Relaxed surfaces of Ba3Sc2Cu6Ga2O5 (Pmm2)

Miller indices refer to the conventional cell with roughly a = 4.2 Å, b = 17.0 Å, c = 4.2 Å. A slab's termination, or an adsorbate's site, needn't be the most stable one. Unless it was free, the lattice is the bulk crystal's, which may come from another functional.

A (010) slab with Ba3Sc2O5 beyond the crystal's formula (Ba6Cu6Ga2O10Sc4), relaxed in r2SCAN:
28
Lattice="4.1343 0 0 0 4.2234 0 0 0 40.6314" pbc="T T F"
Ba 2.067 2.147 8.02
O 2.067 0.035 9.561
O 0 2.147 9.627
Sc 0 0.036 9.981
O 0 0.036 11.938
Ba 2.067 2.147 12.108
Sc 0 0.035 13.957
O 0 2.147 14.105
O 2.067 0.03 14.161
Ba 2.067 2.142 15.962
Ga 0 0.082 17.744
Cu 0 2.211 19.005
Cu 2.067 3.802 19.009
Cu 0 0.114 20.316
Cu 2.067 1.688 20.316
Cu 0 2.211 21.627
Cu 2.067 3.802 21.623
Ga 0 0.082 22.887
Ba 2.067 2.142 24.669
O 2.067 0.03 26.471
O 0 2.147 26.527
Sc 0 0.035 26.674
Ba 2.067 2.147 28.524
O 0 0.036 28.694
Sc 0 0.036 30.65
O 0 2.147 31.005
O 2.067 0.035 31.07
Ba 2.067 2.147 32.611

A (010) slab with BaO beyond the crystal's formula (Ba4Cu6Ga2O6Sc2), relaxed in r2SCAN:
20
Lattice="4.1343 0 0 0 4.2234 0 0 0 32.7332" pbc="T T F"
O 0 0.04 7.852
Ba 2.067 2.156 8.068
Sc 0 0.042 9.783
O 2.067 0.037 10.134
O 0 2.153 10.067
Ba 2.067 2.15 11.845
Ga 0 0.087 13.798
Cu 0 2.204 15.057
Cu 2.067 3.748 15.058
Cu 0 0.1 16.367
Cu 2.067 1.639 16.367
Cu 0 2.204 17.676
Cu 2.067 3.748 17.675
Ga 0 0.087 18.935
Ba 2.067 2.15 20.889
O 2.067 0.037 22.599
O 0 2.153 22.666
Sc 0 0.042 22.95
Ba 2.067 2.156 24.665
O 0 0.04 24.882

A (010) slab with Ba2Cu6Ga2 beyond the crystal's formula (Ba5Cu12Ga4O5Sc2), relaxed in r2SCAN:
28
Lattice="4.1343 0 0 0 4.2234 0 0 0 41.7683" pbc="T T F"
Ba 2.067 2.067 8.361
Ga 0 0.024 9.839
Cu 0 2.169 11.123
Cu 2.067 3.811 11.132
Cu 0 0.095 12.427
Cu 2.067 1.688 12.462
Cu 0 2.206 13.745
Cu 2.067 3.795 13.747
Ga 0 0.089 14.985
Ba 2.067 2.152 16.928
O 2.067 0.038 18.598
O 0 2.154 18.664
Sc 0 0.043 18.907
O 0 0.043 20.884
Ba 2.067 2.156 20.884
Sc 0 0.043 22.861
O 0 2.154 23.104
O 2.067 0.038 23.17
Ba 2.067 2.152 24.841
Ga 0 0.089 26.783
Cu 0 2.206 28.024
Cu 2.067 3.795 28.021
Cu 0 0.095 29.341
Cu 2.067 1.688 29.306
Cu 0 2.169 30.645
Cu 2.067 3.811 30.636
Ga 0 0.024 31.93
Ba 2.067 2.067 33.408
